Relaxed surfaces of MgCa3P2N8Li6 (Pm)

Miller indices refer to the conventional cell with roughly a = 5.9 Å, b = 6.5 Å, c = 5.5 Å, beta = 86.8°. A slab's termination, or an adsorbate's site, needn't be the most stable one. Unless it was free, the lattice is the bulk crystal's, which may come from another functional.

A (101) slab (9 Ca, 18 Li, 3 Mg, 24 N and 6 P atoms), relaxed in r2SCAN with the first 24 atoms held:
60
Lattice="6.5592 0 0 0 7.8309 0 0 0 27.3483" pbc="T T F"
Ca 1.651 5.465 11.619
Ca 4.908 5.465 11.619
Li 1.422 0.466 11.812
Li 5.137 0.466 11.812
N 3.28 7.499 12.088
N 0 6.887 12.439
N 1.941 1.793 13.326
N 4.619 1.793 13.326
P 3.28 0.763 13.378
Ca 0 3.191 13.424
Li 0 0.531 13.612
Li 3.28 6.23 13.683
P 0 6.059 13.916
N 1.393 5.07 14.009
N 5.166 5.07 14.009
Mg 3.28 3.488 14.062
N 3.28 7.747 14.808
N 0 7.173 15.164
Li 1.889 6.386 15.481
Li 4.67 6.386 15.481
Ca 1.651 1.294 15.729
Ca 4.908 1.294 15.729
Li 1.422 4.126 15.921
Li 5.137 4.126 15.921
Li 1.839 5.374 7.483
Li 5.052 4.55 7.685
Ca 1.749 2.385 7.785
N 3.181 4.126 7.892
N 6.313 3.144 8.372
Li 4.32 2.847 8.998
N 4.628 6.038 9.238
P 3.255 5.065 9.262
N 1.904 6.103 9.27
Ca 6.472 7.414 9.295
Li 0.144 4.673 9.441
N 1.31 1.396 9.822
P 6.463 2.347 9.849
N 5.125 1.357 10.031
Mg 3.314 7.803 9.955
N 3.288 4.118 10.613
Li 1.962 2.738 11.133
N 6.552 3.504 11.061
Li 4.554 2.708 11.384
N 3.289 3.333 16.214
N 0.017 2.686 16.64
N 1.963 5.467 17.363
P 3.257 4.435 17.499
N 4.583 5.457 17.538
Ca 0.017 6.743 17.52
Li 3.226 2.048 17.792
Mg 3.227 7.15 17.868
N 5.082 0.767 18.024
P 6.51 1.77 18.029
N 1.417 0.832 18.097
Li 1.061 3.922 18.258
N 3.154 3.555 18.933
N 6.425 2.75 19.364
Li 4.72 1.851 19.55
Li 1.722 2.222 19.638
Ca 5.039 4.51 19.606

A (101) slab (9 Ca, 18 Li, 3 Mg, 24 N and 6 P atoms), relaxed in r2SCAN with the first 24 atoms held:
60
Lattice="6.5592 0 0 0 7.8309 0 0 0 27.1003" pbc="T T F"
Li 1.889 2.725 11.371
Li 4.67 2.725 11.371
Ca 1.651 5.465 11.619
Ca 4.908 5.465 11.619
Li 1.422 0.466 11.812
Li 5.137 0.466 11.812
N 3.28 7.499 12.088
N 0 6.887 12.439
N 1.941 1.793 13.326
N 4.619 1.793 13.326
P 3.28 0.763 13.378
Ca 0 3.191 13.424
Li 0 0.531 13.612
Li 3.28 6.23 13.683
P 0 6.059 13.916
N 1.393 5.07 14.009
N 5.166 5.07 14.009
Mg 3.28 3.488 14.062
N 3.28 7.747 14.808
N 0 7.173 15.164
Li 1.889 6.386 15.481
Li 4.67 6.386 15.481
Ca 1.651 1.294 15.729
Ca 4.908 1.294 15.729
Li 4.099 5.799 7.317
Ca 4.926 2.407 7.371
Ca 1.797 2.014 7.468
Li 1.413 4.707 7.867
N 3.255 3.904 7.991
N 0.157 3.2 8.269
Ca 6.542 7.341 9.222
P 3.262 4.937 9.331
N 1.94 5.977 9.268
N 4.59 5.98 9.256
Li 6.061 4.601 9.351
Li 3.339 2.535 9.597
N 5.193 1.451 9.699
P 0.061 2.376 9.744
N 1.447 1.378 9.779
Mg 3.237 7.633 9.927
N 3.291 4.052 10.716
N 0.001 3.466 10.981
Li 5.245 4.135 16.031
N 3.276 3.365 16.199
Li 1.328 4.119 16.173
N 6.541 2.668 16.536
N 4.654 5.521 17.348
P 3.35 4.499 17.476
N 2.048 5.521 17.46
Ca 0.057 6.739 17.64
N 5.102 0.83 18.05
N 1.368 0.864 18
P 6.544 1.818 17.994
Li 3.016 2.089 17.958
Mg 3.414 7.169 17.954
N 3.461 3.674 18.878
Li 5.267 4.362 18.908
N 6.494 2.887 19.201
Li 1.586 3.888 19.257
Li 4.697 2.22 19.58

A (110) slab (18 Ca, 36 Li, 6 Mg, 48 N and 12 P atoms), relaxed in r2SCAN with the first 42 atoms held:
120
Lattice="8.7924 0 0 -0.369 10.9999 0 0 0 28.1148" pbc="T T F"
Ca 0.166 2.466 11.875
Ca -0.018 7.966 11.875
Li 7.1 4.492 12.348
Li 6.915 9.992 12.348
Li 5.413 0.319 12.437
Li 5.229 5.818 12.437
N 7.436 0.856 12.588
N 7.251 6.356 12.588
N 4.92 3.794 12.794
N 4.735 9.294 12.794
Mg 3.461 2.066 13.106
Li 1.527 4.52 13.12
Mg 3.276 7.566 13.106
Li 1.343 10.02 13.12
N 1.278 0.98 13.453
N 1.094 6.48 13.453
P 8.519 0.34 13.782
N 8.389 4.168 13.781
P 8.334 5.84 13.782
N 8.205 9.668 13.781
Ca 6.496 2.383 14.072
Ca 6.311 7.883 14.072
N 4.535 0.613 14.255
P 4.434 4.424 14.285
N 4.35 6.113 14.255
P 4.249 9.924 14.285
N 2.922 3.727 14.576
N 2.738 9.227 14.576
Li 2.642 0.226 14.909
Li 2.457 5.725 14.909
Ca 0.857 2.654 15.137
Ca 0.672 8.154 15.137
N 7.992 0.91 15.307
N 7.807 6.41 15.307
N 5.504 3.955 15.467
N 5.32 9.455 15.467
Li 7.502 4.425 15.634
Li 7.317 9.925 15.634
Li 5.882 0.311 15.754
Li 5.698 5.811 15.754
Ca 4.066 2.301 16.24
Ca 3.881 7.801 16.24
Li 3.574 10.511 7.305
Ca 5.042 7.933 7.513
Li 3.833 4.593 7.652
N 3.622 1.058 8.133
Li 1.525 5.647 8.14
N 3.496 6.477 8.117
Li 1.722 0.222 8.188
N 0.468 9.352 8.444
N 0.743 3.838 8.468
Li 6.524 10.369 8.774
Mg 8.116 2.237 8.919
Li 6.504 4.756 8.895
N 4.494 9.791 8.913
Mg 7.988 7.74 9.009
P 4.709 0.551 9.238
N 6.274 1.144 9.168
N 6.022 6.717 9.153
Ca 2.306 8.172 9.314
Ca 2.59 2.667 9.368
N 4.554 4.406 9.436
P 4.435 6.031 9.447
N 0.565 0.743 9.83
N 0.405 6.247 9.822
P 0.429 4.536 9.928
P 0.216 10.061 9.929
N 7.712 3.923 10.384
N 7.526 9.419 10.421
Li 7.498 0.416 10.653
Ca 5.654 2.804 10.709
Li 7.335 5.898 10.652
Ca 5.447 8.439 10.716
N 4.122 0.94 10.828
N 3.837 6.641 10.897
N 1.426 9.593 11
Li 2.064 0.501 11.14
N 1.598 4.11 11.059
Li 3.558 4.574 11.244
Li 1.832 6.013 11.226
Li 3.339 10.068 11.268
Li 2.245 4.349 16.706
Li 0.536 0.134 16.842
Li 0.338 5.671 16.791
Li 1.975 9.775 16.838
N 2.558 0.675 16.976
N 2.368 6.201 16.982
N 0.044 3.607 17.186
N -0.086 9.153 17.223
Mg 7.368 1.852 17.414
Li 5.396 4.333 17.403
Li 5.238 9.812 17.402
Mg 7.2 7.439 17.531
N 5.222 0.847 17.795
N 5.053 6.311 17.776
P 3.672 0.18 18.149
N 3.495 4.014 18.193
P 3.491 5.723 18.152
N 3.392 9.507 18.212
Ca 1.65 2.25 18.466
P 8.306 4.243 18.629
N 8.168 5.886 18.627
Ca 1.351 7.622 18.641
N 8.386 0.514 18.794
N 6.63 9.097 18.835
P 8.165 9.716 18.751
N 6.807 3.488 18.929
Li 6.294 5.447 19.111
Li 6.103 10.907 19.057
Ca 4.739 2.51 19.443
Ca 4.727 7.994 19.486
N 3.155 0.78 19.618
N 3.058 6.315 19.63
N 0.509 3.803 19.914
Li 2.367 4.55 19.87
N 0.451 9.345 19.895
Li 2.382 9.838 19.915
Li 1.179 0.152 20.003
Li 0.294 5.701 20.356
Ca 7.932 2.189 20.48

A (201) slab (12 Ca, 24 Li, 4 Mg, 32 N and 8 P atoms), relaxed in r2SCAN with the first 38 atoms held:
80
Lattice="6.5592 0 0 0 12.2036 0 0 0 24.7835" pbc="T T F"
Li 1.422 2.586 10.327
Li 5.137 2.586 10.327
P 0 8.561 10.424
N 3.28 10.45 10.696
N 1.393 7.661 10.844
N 5.166 7.661 10.844
N 3.28 1.928 10.855
Ca 0 5.695 10.926
Ca 1.651 12.058 11.099
Ca 4.908 12.058 11.099
N 0 10.03 11.224
N 1.941 4.345 11.305
N 4.619 4.345 11.305
N 0 1.469 11.392
Mg 3.28 6.19 11.428
P 3.28 3.393 11.701
Li 1.889 9.395 11.788
Li 4.67 9.395 11.788
Li 0 3.254 12
Li 3.28 1.27 12.784
Li 1.422 7.416 12.964
Li 5.137 7.416 12.964
P 0 1.187 13.061
N 3.28 3.077 13.333
N 1.393 0.288 13.481
N 5.166 0.288 13.481
N 3.28 6.758 13.492
Ca 0 10.525 13.563
Ca 1.651 4.685 13.736
Ca 4.908 4.685 13.736
N 0 2.656 13.861
N 1.941 9.175 13.942
N 4.619 9.175 13.942
N 0 6.299 14.029
Mg 3.28 11.02 14.065
P 3.28 8.223 14.338
Li 1.889 2.022 14.425
Li 4.67 2.022 14.425
Li 3.28 4.118 7.437
Li 1.494 9.923 7.843
Li 5.065 9.923 7.843
Ca 0 0.809 8.021
N 1.379 2.825 8.237
N 5.18 2.825 8.237
P 0 3.648 8.261
Ca 1.676 7.202 8.349
Ca 4.883 7.202 8.349
N 3.28 9.333 8.252
N 3.28 5.704 8.468
N 0 5.192 8.6
Mg 3.28 1.322 8.746
N 1.914 11.748 8.687
N 4.646 11.748 8.687
N 0 8.866 8.759
P 3.28 10.778 9.065
Li 1.993 4.624 9.281
Li 4.566 4.624 9.281
Li 0 10.655 9.396
Li 3.28 8.601 10.119
Li 0 8.113 14.651
Li 3.28 6.127 15.375
Li 1.295 0.004 15.477
Li 5.264 0.004 15.477
P 0 5.996 15.684
N 3.28 7.906 16.003
N 1.441 5.068 16.084
N 5.119 5.068 16.084
N 3.28 11.619 16.119
Ca 0 3.151 16.314
N 0 11.055 16.251
Ca 1.612 9.546 16.424
Ca 4.947 9.546 16.424
P 3.28 0.946 16.522
Mg 3.28 3.709 16.478
N 0 7.438 16.5
N 1.944 1.805 16.579
N 4.616 1.805 16.579
Li 1.799 6.828 16.934
Li 4.76 6.828 16.934
Li 0 0.273 17.434

A (100) slab (6 Ca, 12 Li, 2 Mg, 16 N and 4 P atoms), relaxed in r2SCAN with the first 15 atoms held:
40
Lattice="5.503 0 0 0 6.5592 0 0 0 26.5129" pbc="T T F"
N 1.324 0 11.339
P 5.154 0 11.34
N 4.566 1.393 12.141
Li 1.037 1.889 12.138
Li 1.037 4.67 12.138
N 4.566 5.166 12.141
Ca 2.879 0 13.155
Mg 3.554 3.28 13.358
Li 5.366 1.422 14.118
N 1.877 1.941 14.134
N 1.877 4.619 14.134
Li 5.366 5.137 14.118
P 1.23 3.28 14.938
N 5.042 3.28 14.897
Li 1.251 0 15.267
Mg 2.9 3.28 7.754
Li 5.11 1.424 8.425
N 1.5 1.93 8.392
N 1.5 4.63 8.392
Li 5.11 5.136 8.425
N 4.63 3.28 9.003
P 0.863 3.28 9.135
Li 1.078 0 9.216
N 4.628 0 9.757
Ca 2.967 1.598 10.251
Ca 2.967 4.961 10.251
N 1.353 3.28 10.73
Li 5.014 3.28 11.1
N 4.935 0 15.556
Ca 3.371 1.672 16.08
Ca 3.371 4.887 16.08
N 1.707 3.28 16.537
Li 5.277 3.28 17.036
N 1.676 0 17.247
P 5.461 0 17.157
Li 1.229 1.849 17.795
Li 1.229 4.71 17.795
N 4.866 1.361 17.917
N 4.866 5.199 17.917
Ca 3.457 0 18.978
